Relaxed structures from a DFT study of N on Si's site at the 30° Shockley partial in Si (Fd-3m)

They can include metastable forms and reference structures, such as a clean host or a free molecule. Learned potentials proposed many of the starting structures, and made any amorphous part.

The defect in the perfect supercell (NSi575, charge -1), relaxed in r2SCAN:
576
Lattice="20.0042 -18.8602 0 20.0042 18.8602 0 0 0 15.3993" pbc="T T T"
Si 11.114 -10.222 0.001
Si 13.337 -9.434 0
Si 13.336 -7.075 0.001
Si 8.889 -6.287 0.002
Si 15.56 -6.287 -0.001
Si 8.889 -3.928 0.002
Si 15.558 -3.928 0
Si 4.442 -3.142 0.003
Si 11.112 -3.14 0.001
Si 4.446 -0.782 0.001
Si 11.113 -0.781 0.002
Si 17.779 -0.782 0.002
Si 6.668 0.008 0.001
Si 13.335 0.007 0.003
Si 20.002 0.003 -0.001
Si 6.675 2.368 0
Si 13.335 2.366 0.005
Si 20 2.361 0.004
Si 22.224 3.146 0.001
Si 8.895 3.161 0
Si 15.556 3.157 0.007
Si 8.908 5.523 -0.001
Si 15.552 5.516 0.015
Si 22.223 5.504 0.006
Si 28.896 5.491 -0.001
Si 11.124 6.322 0.002
Si 17.776 6.296 0.011
Si 24.447 6.288 0.002
Si 24.446 8.645 0.006
Si 17.77 8.654 0.016
Si 19.995 9.433 0.012
Si 26.671 9.428 0.003
Si 19.991 11.791 0.015
Si 26.67 11.787 0.004
Si 22.216 12.573 0.008
Si 22.223 14.931 0.005
Si 17.755 15.696 0.001
Si 19.993 18.852 -0.001
Si 13.374 9.477 0.074
Si 15.527 12.524 0.073
Si 18.892 -15.722 1.923
Si 18.898 -13.363 1.922
Si 25.57 -13.351 1.922
Si 14.448 -12.584 1.921
Si 21.122 -12.572 1.921
Si 14.449 -10.224 1.923
Si 21.129 -10.213 1.918
Si 27.805 -10.203 1.916
Si 10.002 -9.433 1.926
Si 16.672 -9.434 1.922
Si 23.356 -9.425 1.913
Si 10 -7.074 1.928
Si 16.673 -7.075 1.922
Si 23.384 -7.068 1.898
Si 30.059 -7.055 1.895
Si 12.224 -6.287 1.926
Si 18.896 -6.286 1.92
Si 25.626 -6.287 1.875
Si 32.3 -6.336 1.923
Si 32.231 -3.984 1.894
Si 5.554 -3.929 1.928
Si 12.223 -3.928 1.926
Si 18.892 -3.927 1.923
Si 25.57 -3.931 1.907
Si 34.444 -3.168 1.911
Si 7.777 -3.141 1.927
Si 14.445 -3.141 1.925
Si 21.115 -3.142 1.918
Si 27.79 -3.148 1.906
Si 1.107 -0.789 1.925
Si 7.779 -0.782 1.926
Si 14.445 -0.782 1.927
Si 21.113 -0.783 1.923
Si 27.789 -0.795 1.908
Si 34.449 -0.81 1.917
Si 30.028 -0.062 1.875
Si 3.33 0.001 1.925
Si 10.001 0.007 1.926
Si 16.667 0.007 1.928
Si 23.337 0.001 1.918
Si 36.668 -0.013 1.922
Si 30.017 2.312 1.899
Si 36.674 2.346 1.922
Si 3.336 2.359 1.924
Si 10.004 2.367 1.925
Si 16.666 2.365 1.933
Si 23.335 2.359 1.924
Si 5.559 3.15 1.924
Si 18.889 3.149 1.93
Si 25.559 3.143 1.92
Si 32.23 3.123 1.914
Si 12.225 3.157 1.928
Si 12.23 5.516 1.928
Si 18.888 5.507 1.936
Si 25.559 5.501 1.926
Si 32.23 5.485 1.92
Si 7.789 6.299 1.922
Si 21.112 6.29 1.932
Si 27.784 6.282 1.922
Si 21.11 8.648 1.936
Si 27.782 8.641 1.927
Si 10.022 9.448 1.911
Si 23.334 9.432 1.932
Si 23.332 11.789 1.934
Si 25.556 12.573 1.93
Si 18.884 14.922 1.928
Si 21.106 15.713 1.928
Si 14.459 6.28 1.958
Si 14.459 8.629 1.964
Si 16.673 9.429 1.955
Si 16.689 11.784 1.963
Si 18.904 12.566 1.958
Si 20.005 -16.505 3.849
Si 22.227 -15.716 3.849
Si 15.562 -13.366 3.847
Si 22.232 -13.358 3.847
Si 17.785 -12.576 3.847
Si 24.455 -12.569 3.846
Si 11.115 -10.223 3.849
Si 17.788 -10.218 3.846
Si 24.461 -10.211 3.842
Si 13.338 -9.435 3.848
Si 20.012 -9.43 3.843
Si 26.684 -9.425 3.839
Si 13.338 -7.075 3.85
Si 20.021 -7.072 3.837
Si 26.692 -7.067 3.827
Si 15.561 -6.287 3.848
Si 22.25 -6.287 3.825
Si 28.915 -6.288 3.811
Si 15.557 -3.928 3.849
Si 22.23 -3.929 3.839
Si 28.899 -3.932 3.83
Si 35.557 -3.939 3.846
Si 31.125 -3.162 3.81
Si 17.779 -3.138 3.849
Si 24.452 -3.146 3.832
Si 24.452 -0.787 3.838
Si 31.12 -0.806 3.827
Si 37.783 -0.793 3.849
Si 20.001 0.005 3.849
Si 26.675 -0.002 3.832
Si 33.341 -0.013 3.839
Si 33.341 2.345 3.843
Si 6.669 2.362 3.85
Si 26.673 2.354 3.841
Si 28.903 3.121 3.826
Si 35.563 3.136 3.846
Si 8.896 5.509 3.849
Si 28.899 5.484 3.839
Si 31.12 6.277 3.845
Si 11.12 8.655 3.846
Si 8.886 -6.288 3.854
Si 8.888 -3.929 3.852
Si 4.441 -3.143 3.853
Si 11.111 -3.141 3.852
Si 4.443 -0.785 3.851
Si 11.111 -0.782 3.852
Si 17.777 -0.778 3.855
Si 6.666 0.003 3.851
Si 13.334 0.006 3.853
Si 13.335 2.365 3.855
Si 19.999 2.363 3.856
Si 15.561 3.14 3.868
Si 22.223 3.147 3.851
Si 8.891 3.151 3.851
Si 15.563 5.492 3.878
Si 22.221 5.505 3.858
Si 11.117 6.298 3.852
Si 17.782 6.287 3.868
Si 24.446 6.289 3.852
Si 17.784 8.644 3.873
Si 24.444 8.647 3.857
Si 13.346 9.432 3.879
Si 20.005 9.43 3.868
Si 26.67 9.428 3.853
Si 13.34 11.786 3.882
Si 20.015 11.787 3.878
Si 26.665 11.787 3.858
Si 15.562 12.565 3.879
Si 22.232 12.572 3.869
Si 22.221 14.93 3.855
Si 17.775 15.71 3.852
Si 20.001 18.857 3.85
Si 30.01 -7.066 5.749
Si 25.564 -6.284 5.748
Si 32.225 -3.934 5.748
Si 27.781 -3.142 5.75
Si 30.006 -0.004 5.748
Si 18.893 -15.72 5.774
Si 18.896 -13.361 5.773
Si 25.565 -13.355 5.773
Si 14.45 -12.578 5.772
Si 21.119 -12.573 5.772
Si 14.452 -10.22 5.773
Si 21.122 -10.215 5.77
Si 27.789 -10.209 5.769
Si 16.676 -9.432 5.772
Si 23.344 -9.428 5.767
Si 10.002 -7.076 5.777
Si 16.679 -7.074 5.77
Si 23.343 -7.07 5.76
Si 12.225 -6.288 5.775
Si 18.904 -6.287 5.765
Si 32.232 -6.288 5.798
Si 5.553 -3.93 5.78
Si 12.224 -3.928 5.776
Si 18.892 -3.928 5.77
Si 25.559 -3.927 5.758
Si 7.776 -3.142 5.778
Si 14.447 -3.141 5.776
Si 21.114 -3.143 5.765
Si 34.448 -3.15 5.769
Si 1.108 -0.788 5.777
Si 7.777 -0.783 5.777
Si 14.445 -0.781 5.778
Si 21.114 -0.784 5.771
Si 27.782 -0.785 5.758
Si 34.449 -0.793 5.769
Si 3.331 0 5.777
Si 10 0.005 5.777
Si 16.668 0.007 5.786
Si 23.338 0.001 5.764
Si 36.672 -0.006 5.773
Si 3.334 2.358 5.775
Si 10.002 2.363 5.777
Si 16.665 2.366 5.797
Si 23.337 2.359 5.772
Si 30.007 2.351 5.76
Si 36.675 2.352 5.773
Si 5.557 3.147 5.775
Si 18.89 3.149 5.785
Si 25.561 3.145 5.766
Si 32.23 3.136 5.767
Si 12.224 3.152 5.78
Si 12.224 5.511 5.781
Si 18.887 5.507 5.795
Si 25.56 5.501 5.774
Si 32.232 5.494 5.771
Si 7.783 6.293 5.773
Si 14.448 6.294 5.797
Si 21.111 6.29 5.788
Si 27.787 6.276 5.768
Si 14.444 8.649 5.809
Si 21.109 8.648 5.795
Si 27.785 8.636 5.774
Si 10.007 9.437 5.769
Si 16.667 9.433 5.797
Si 23.334 9.431 5.787
Si 30.008 9.425 5.775
Si 16.666 11.79 5.809
Si 23.33 11.789 5.798
Si 18.888 12.571 5.798
Si 25.556 12.572 5.788
Si 18.886 14.929 5.781
Si 21.109 15.715 5.78
Si 20.004 -16.505 7.7
Si 22.226 -15.717 7.7
Si 15.562 -13.364 7.699
Si 22.23 -13.359 7.699
Si 17.785 -12.576 7.699
Si 24.452 -12.57 7.698
Si 11.116 -10.222 7.7
Si 17.788 -10.218 7.699
Si 24.454 -10.212 7.694
Si 13.339 -9.434 7.699
Si 20.011 -9.43 7.697
Si 26.676 -9.425 7.692
Si 13.34 -7.075 7.699
Si 20.01 -7.072 7.694
Si 26.666 -7.067 7.676
Si 8.892 -6.288 7.704
Si 15.565 -6.288 7.697
Si 22.233 -6.286 7.689
Si 28.883 -6.281 7.658
Si 8.89 -3.928 7.702
Si 15.559 -3.929 7.7
Si 22.223 -3.928 7.689
Si 28.887 -3.923 7.673
Si 35.552 -3.931 7.702
Si 4.439 -3.145 7.705
Si 11.113 -3.14 7.702
Si 17.782 -3.144 7.699
Si 24.442 -3.141 7.681
Si 31.109 -3.134 7.658
Si 4.442 -0.786 7.703
Si 11.113 -0.78 7.703
Si 17.781 -0.786 7.705
Si 24.447 -0.784 7.689
Si 31.111 -0.783 7.676
Si 37.781 -0.79 7.701
Si 6.665 0.003 7.702
Si 13.335 0.008 7.704
Si 20.004 0.001 7.699
Si 26.668 0.005 7.682
Si 33.338 -0.005 7.692
Si 6.668 2.361 7.701
Si 13.334 2.368 7.707
Si 20.003 2.36 7.706
Si 26.67 2.36 7.691
Si 33.34 2.351 7.695
Si 22.227 3.144 7.701
Si 28.896 3.136 7.69
Si 35.563 3.138 7.698
Si 8.89 3.15 7.702
Si 15.551 3.171 7.722
Si 8.893 5.509 7.701
Si 15.542 5.539 7.742
Si 22.226 5.502 7.708
Si 28.897 5.494 7.696
Si 11.114 6.299 7.706
Si 17.772 6.3 7.721
Si 24.45 6.286 7.703
Si 31.121 6.279 7.698
Si 24.448 8.644 7.708
Si 11.111 8.657 7.703
Si 17.763 8.658 7.732
Si 13.332 9.445 7.733
Si 19.99 9.435 7.721
Si 26.674 9.425 7.702
Si 13.325 11.797 7.73
Si 19.965 11.792 7.742
Si 26.674 11.784 7.707
Si 15.545 12.573 7.733
Si 22.201 12.572 7.723
Si 22.219 14.93 7.708
Si 17.772 15.712 7.705
Si 20 18.857 7.702
Si 18.892 -15.72 9.626
Si 18.897 -13.362 9.625
Si 25.565 -13.353 9.624
Si 14.449 -12.581 9.625
Si 21.12 -12.573 9.625
Si 14.451 -10.222 9.625
Si 21.125 -10.215 9.624
Si 27.79 -10.204 9.62
Si 10.004 -9.434 9.626
Si 16.674 -9.434 9.624
Si 23.35 -9.426 9.623
Si 30.008 -9.41 9.623
Si 10.005 -7.075 9.627
Si 16.675 -7.075 9.624
Si 23.346 -7.069 9.616
Si 29.987 -7.05 9.582
Si 12.228 -6.287 9.625
Si 18.899 -6.288 9.622
Si 25.568 -6.281 9.608
Si 32.202 -6.266 9.635
Si 5.555 -3.929 9.629
Si 12.225 -3.928 9.626
Si 18.893 -3.93 9.624
Si 25.55 -3.924 9.604
Si 32.203 -3.917 9.581
Si 34.435 -3.151 9.623
Si 7.778 -3.141 9.627
Si 14.447 -3.141 9.625
Si 21.116 -3.143 9.619
Si 27.764 -3.13 9.589
Si 1.104 -0.79 9.629
Si 7.779 -0.781 9.627
Si 14.446 -0.782 9.627
Si 21.115 -0.785 9.623
Si 27.776 -0.778 9.605
Si 34.444 -0.796 9.62
Si 3.328 -0.001 9.628
Si 10.002 0.009 9.628
Si 16.668 0.007 9.628
Si 23.338 0 9.619
Si 30.003 -0.01 9.608
Si 36.668 -0.008 9.625
Si 30.006 2.347 9.616
Si 3.333 2.358 9.626
Si 10.003 2.369 9.629
Si 16.666 2.367 9.636
Si 23.337 2.358 9.625
Si 36.673 2.35 9.624
Si 5.556 3.148 9.626
Si 18.89 3.15 9.631
Si 25.561 3.143 9.621
Si 32.23 3.13 9.624
Si 12.226 3.159 9.631
Si 12.224 5.519 9.635
Si 18.887 5.508 9.64
Si 25.561 5.5 9.627
Si 32.231 5.49 9.625
Si 7.783 6.298 9.625
Si 21.112 6.29 9.633
Si 27.786 6.28 9.624
Si 21.108 8.648 9.64
Si 27.786 8.639 9.628
Si 23.333 9.431 9.633
Si 23.33 11.789 9.638
Si 25.556 12.572 9.63
Si 18.878 14.927 9.635
Si 21.104 15.712 9.632
Si 14.427 6.355 9.673
Si 14.401 8.739 9.714
Si 16.644 9.45 9.66
Si 16.567 11.801 9.713
Si 18.824 12.572 9.673
Si 17.782 -12.58 11.55
Si 17.786 -10.221 11.549
Si 13.338 -9.434 11.55
Si 20.009 -9.432 11.548
Si 20.013 -7.074 11.548
Si 26.687 -7.061 11.534
Si 15.562 -6.287 11.549
Si 22.238 -6.287 11.545
Si 28.906 -6.264 11.514
Si 15.559 -3.929 11.55
Si 22.228 -3.929 11.544
Si 28.874 -3.914 11.499
Si 31.099 -3.16 11.512
Si 17.781 -3.141 11.549
Si 24.45 -3.143 11.538
Si 24.449 -0.786 11.543
Si 31.112 -0.803 11.534
Si 20.003 0.003 11.549
Si 26.672 -0.002 11.539
Si 26.672 2.355 11.545
Si 28.898 3.131 11.546
Si 28.897 5.491 11.549
Si 31.119 6.279 11.549
Si 20.003 -16.508 11.551
Si 22.227 -15.715 11.552
Si 15.56 -13.371 11.55
Si 22.234 -13.357 11.551
Si 24.459 -12.565 11.551
Si 11.115 -10.222 11.55
Si 24.469 -10.208 11.55
Si 26.694 -9.413 11.55
Si 13.339 -7.075 11.55
Si 8.89 -6.287 11.552
Si 8.89 -3.928 11.552
Si 35.549 -3.936 11.554
Si 4.441 -3.143 11.553
Si 11.113 -3.14 11.551
Si 4.444 -0.783 11.552
Si 11.113 -0.781 11.552
Si 17.779 -0.782 11.552
Si 37.775 -0.797 11.553
Si 6.667 0.007 11.552
Si 13.335 0.007 11.552
Si 33.333 -0.027 11.55
Si 39.999 -0.005 11.554
Si 33.34 2.335 11.55
Si 6.672 2.367 11.552
Si 13.335 2.366 11.555
Si 20.002 2.361 11.554
Si 22.225 3.145 11.55
Si 35.559 3.129 11.55
Si 8.892 3.158 11.554
Si 15.554 3.16 11.559
Si 8.898 5.519 11.552
Si 15.549 5.521 11.572
Si 22.224 5.503 11.556
Si 11.117 6.305 11.558
Si 17.775 6.299 11.564
Si 24.448 6.287 11.552
Si 24.447 8.645 11.556
Si 11.116 8.663 11.554
Si 17.766 8.657 11.575
Si 19.992 9.434 11.565
Si 26.672 9.427 11.552
Si 19.984 11.792 11.572
Si 26.671 11.786 11.554
Si 22.212 12.574 11.56
Si 22.221 14.931 11.556
Si 17.769 15.709 11.558
Si 13.27 9.585 11.658
Si 13.043 11.997 11.748
Si 15.394 12.586 11.658
N 31.868 -6.029 12.866
Si 30.307 -6.861 13.311
Si 32.13 -4.281 13.309
Si 18.875 -15.742 13.475
Si 18.887 -13.378 13.474
Si 25.597 -13.32 13.474
Si 14.448 -12.581 13.474
Si 21.113 -12.581 13.474
Si 14.45 -10.222 13.474
Si 21.121 -10.221 13.472
Si 27.874 -10.119 13.47
Si 10.003 -9.433 13.475
Si 16.672 -9.433 13.473
Si 23.346 -9.43 13.471
Si 30.124 -9.274 13.466
Si 10.002 -7.075 13.476
Si 16.674 -7.074 13.474
Si 23.356 -7.072 13.47
Si 12.225 -6.287 13.475
Si 18.898 -6.287 13.472
Si 25.585 -6.286 13.462
Si 5.554 -3.929 13.478
Si 12.224 -3.928 13.475
Si 18.893 -3.928 13.473
Si 25.566 -3.928 13.46
Si 34.346 -3.305 13.466
Si 7.777 -3.141 13.476
Si 14.446 -3.14 13.475
Si 21.116 -3.142 13.469
Si 27.79 -3.149 13.451
Si 34.392 -0.902 13.47
Si 1.112 -0.784 13.477
Si 7.779 -0.782 13.476
Si 14.446 -0.782 13.477
Si 21.114 -0.784 13.473
Si 27.783 -0.793 13.461
Si 36.627 -0.065 13.475
Si 3.336 0.01 13.476
Si 10.001 0.007 13.476
Si 16.668 0.007 13.477
Si 23.337 0.001 13.469
Si 30.012 -0.025 13.462
Si 30.009 2.337 13.47
Si 36.652 2.309 13.473
Si 3.347 2.372 13.475
Si 10.004 2.367 13.477
Si 16.666 2.366 13.482
Si 23.336 2.358 13.474
Si 18.89 3.15 13.479
Si 25.56 3.142 13.471
Si 32.229 3.13 13.471
Si 5.573 3.172 13.475
Si 12.225 3.156 13.479
Si 12.227 5.515 13.482
Si 18.887 5.508 13.486
Si 25.56 5.5 13.476
Si 32.23 5.49 13.473
Si 14.441 6.321 13.491
Si 21.111 6.291 13.482
Si 27.785 6.281 13.474
Si 7.824 6.356 13.475
Si 21.109 8.648 13.486
Si 27.784 8.64 13.477
Si 14.418 8.683 13.521
Si 16.649 9.448 13.495
Si 23.334 9.431 13.481
Si 16.627 11.806 13.521
Si 23.331 11.789 13.483
Si 18.863 12.571 13.492
Si 25.556 12.573 13.479
Si 18.885 14.928 13.482
Si 21.109 15.717 13.48
Si 26.787 -7.059 15.34
Si 29.058 -6.272 15.299
Si 31.158 -3.301 15.298
Si 31.143 -0.899 15.34
Si 20.003 -16.51 15.398
Si 22.227 -15.715 15.398
Si 15.558 -13.375 15.396
Si 22.238 -13.356 15.396
Si 17.78 -12.582 15.397
Si 24.463 -12.561 15.395
Si 17.785 -10.222 15.397
Si 24.476 -10.202 15.389
Si 20.008 -9.432 15.396
Si 26.706 -9.41 15.385
Si 20.013 -7.073 15.396
Si 22.238 -6.287 15.39
Si 35.543 -3.985 15.393
Si 22.23 -3.929 15.392
Si 28.901 -3.933 15.381
Si 17.78 -3.141 15.398
Si 24.453 -3.144 15.386
Si 24.449 -0.786 15.392
Si 37.774 -0.808 15.397
Si 26.674 -0.005 15.387
Si 33.333 -0.04 15.385
Si 33.337 2.325 15.39
Si 26.672 2.353 15.394
Si 28.898 3.131 15.392
Si 35.557 3.123 15.395
Si 31.118 6.279 15.397
Si 11.161 8.684 15.393
Si 13.323 11.797 15.366
